Relaxed structures from a DFT study of NO adsorbed on Mo(110)

They can include metastable forms and reference structures, such as a clean host or a free molecule. Learned potentials proposed many of the starting structures, and made any amorphous part.

A slab (Mo64NO), relaxed in rev-vdW-DF2 with the first 32 atoms held:
66
Lattice="10.9074 0 0 -3.6358 10.2836 0 0 0 22.5" pbc="T T F"
Mo 0 0 6
Mo 2.727 0 6
Mo 5.454 0 6
Mo 8.181 0 6
Mo -0.909 2.571 6
Mo 1.818 2.571 6
Mo 4.545 2.571 6
Mo 7.272 2.571 6
Mo -1.818 5.142 6
Mo 0.909 5.142 6
Mo 3.636 5.142 6
Mo 6.363 5.142 6
Mo -2.727 7.713 6
Mo 0 7.713 6
Mo 2.727 7.713 6
Mo 5.454 7.713 6
Mo 0.909 1.285 8.226
Mo 3.636 1.285 8.226
Mo 6.363 1.285 8.226
Mo 9.089 1.285 8.226
Mo 0 3.856 8.226
Mo 2.727 3.856 8.226
Mo 5.454 3.856 8.226
Mo 8.181 3.856 8.226
Mo -0.909 6.427 8.226
Mo 1.818 6.427 8.226
Mo 4.545 6.427 8.226
Mo 7.272 6.427 8.226
Mo -1.818 8.998 8.226
Mo 0.909 8.998 8.226
Mo 3.636 8.998 8.226
Mo 6.363 8.998 8.226
Mo 4.509 2.536 10.413
Mo -2.707 7.732 10.433
Mo 8.179 0.001 10.454
Mo 10.901 0.007 10.467
Mo 1.807 2.568 10.461
Mo 7.254 2.578 10.478
Mo 9.983 2.582 10.466
Mo 0.912 5.143 10.462
Mo 3.648 5.129 10.48
Mo 6.363 5.148 10.465
Mo 9.08 5.147 10.475
Mo 0.008 7.71 10.462
Mo 2.742 7.699 10.464
Mo 5.467 7.705 10.482
Mo -0.914 10.277 10.463
Mo 1.82 10.275 10.464
Mo 0.911 1.288 12.598
Mo 3.619 1.28 12.592
Mo 6.363 1.264 12.586
Mo 9.064 1.322 12.608
Mo 2.712 3.848 12.607
Mo 5.391 3.765 12.62
Mo -0.014 3.864 12.603
Mo -0.916 6.446 12.596
Mo 1.857 6.412 12.606
Mo 7.344 6.472 12.643
Mo -1.81 8.998 12.594
Mo 0.912 8.998 12.592
Mo 3.669 8.972 12.607
Mo 6.364 9.056 12.579
Mo 8.218 3.871 12.702
Mo 4.531 6.472 12.698
N 6.628 4.719 13.843
O 6.12 6.05 14.231

A slab (Mo64NO), relaxed in rev-vdW-DF2 with the first 32 atoms held:
66
Lattice="10.9074 0 0 -3.6358 10.2836 0 0 0 22.5" pbc="T T F"
Mo 0 0 6
Mo 2.727 0 6
Mo 5.454 0 6
Mo 8.181 0 6
Mo -0.909 2.571 6
Mo 1.818 2.571 6
Mo 4.545 2.571 6
Mo 7.272 2.571 6
Mo -1.818 5.142 6
Mo 0.909 5.142 6
Mo 3.636 5.142 6
Mo 6.363 5.142 6
Mo -2.727 7.713 6
Mo 0 7.713 6
Mo 2.727 7.713 6
Mo 5.454 7.713 6
Mo 0.909 1.285 8.226
Mo 3.636 1.285 8.226
Mo 6.363 1.285 8.226
Mo 9.089 1.285 8.226
Mo 0 3.856 8.226
Mo 2.727 3.856 8.226
Mo 5.454 3.856 8.226
Mo 8.181 3.856 8.226
Mo -0.909 6.427 8.226
Mo 1.818 6.427 8.226
Mo 4.545 6.427 8.226
Mo 7.272 6.427 8.226
Mo -1.818 8.998 8.226
Mo 0.909 8.998 8.226
Mo 3.636 8.998 8.226
Mo 6.363 8.998 8.226
Mo 7.236 2.536 10.414
Mo 0.02 7.732 10.433
Mo 2.72 0.007 10.467
Mo 10.905 0.001 10.454
Mo 1.803 2.582 10.466
Mo 4.534 2.568 10.461
Mo 9.981 2.578 10.478
Mo -1.818 5.148 10.464
Mo 0.899 5.147 10.476
Mo 3.639 5.143 10.463
Mo 6.375 5.13 10.481
Mo -2.714 7.705 10.483
Mo 2.735 7.71 10.462
Mo 5.469 7.7 10.464
Mo 1.812 10.277 10.463
Mo 4.547 10.276 10.464
Mo 0.882 1.323 12.609
Mo 3.638 1.289 12.599
Mo 6.346 1.281 12.592
Mo 9.089 1.265 12.586
Mo 5.441 3.849 12.607
Mo 8.12 3.768 12.619
Mo 2.712 3.865 12.603
Mo 1.81 6.447 12.596
Mo 4.584 6.412 12.607
Mo -0.838 6.472 12.643
Mo 0.917 8.998 12.595
Mo 3.638 8.999 12.592
Mo 6.396 8.972 12.608
Mo -1.817 9.057 12.579
Mo 0.039 3.87 12.703
Mo 7.257 6.474 12.699
N -1.551 4.724 13.841
O -2.063 6.054 14.233

A slab (Mo64NO), relaxed in rev-vdW-DF2 with the first 32 atoms held:
66
Lattice="10.9074 0 0 -3.6358 10.2836 0 0 0 22.5" pbc="T T F"
Mo 0 0 6
Mo 2.727 0 6
Mo 5.454 0 6
Mo 8.181 0 6
Mo -0.909 2.571 6
Mo 1.818 2.571 6
Mo 4.545 2.571 6
Mo 7.272 2.571 6
Mo -1.818 5.142 6
Mo 0.909 5.142 6
Mo 3.636 5.142 6
Mo 6.363 5.142 6
Mo -2.727 7.713 6
Mo 0 7.713 6
Mo 2.727 7.713 6
Mo 5.454 7.713 6
Mo 0.909 1.285 8.226
Mo 3.636 1.285 8.226
Mo 6.363 1.285 8.226
Mo 9.089 1.285 8.226
Mo 0 3.856 8.226
Mo 2.727 3.856 8.226
Mo 5.454 3.856 8.226
Mo 8.181 3.856 8.226
Mo -0.909 6.427 8.226
Mo 1.818 6.427 8.226
Mo 4.545 6.427 8.226
Mo 7.272 6.427 8.226
Mo -1.818 8.998 8.226
Mo 0.909 8.998 8.226
Mo 3.636 8.998 8.226
Mo 6.363 8.998 8.226
Mo 2.752 0.019 10.423
Mo 6.353 5.112 10.422
Mo -0.91 2.572 10.458
Mo 1.818 2.572 10.465
Mo 4.548 2.569 10.467
Mo 7.275 2.566 10.46
Mo 0.901 5.147 10.46
Mo 3.635 5.141 10.465
Mo 9.08 5.147 10.474
Mo -0.008 7.72 10.475
Mo 2.725 7.713 10.459
Mo 5.459 7.7 10.467
Mo 8.167 7.722 10.473
Mo -3.622 10.283 10.467
Mo 1.824 10.282 10.46
Mo 4.556 10.275 10.466
Mo 0.923 1.274 12.585
Mo 3.635 1.265 12.594
Mo 6.356 1.29 12.598
Mo 9.085 1.296 12.602
Mo 0.002 3.851 12.604
Mo 2.729 3.854 12.592
Mo 5.472 3.863 12.594
Mo 8.181 3.861 12.598
Mo -0.827 6.37 12.615
Mo 1.824 6.428 12.605
Mo 4.56 6.416 12.585
Mo 0.904 8.994 12.599
Mo 3.624 8.998 12.602
Mo 7.27 6.404 12.651
Mo -1.796 9.007 12.652
Mo 6.258 9.072 12.762
N 7.805 7.978 13.863
O 6.866 8.642 14.646
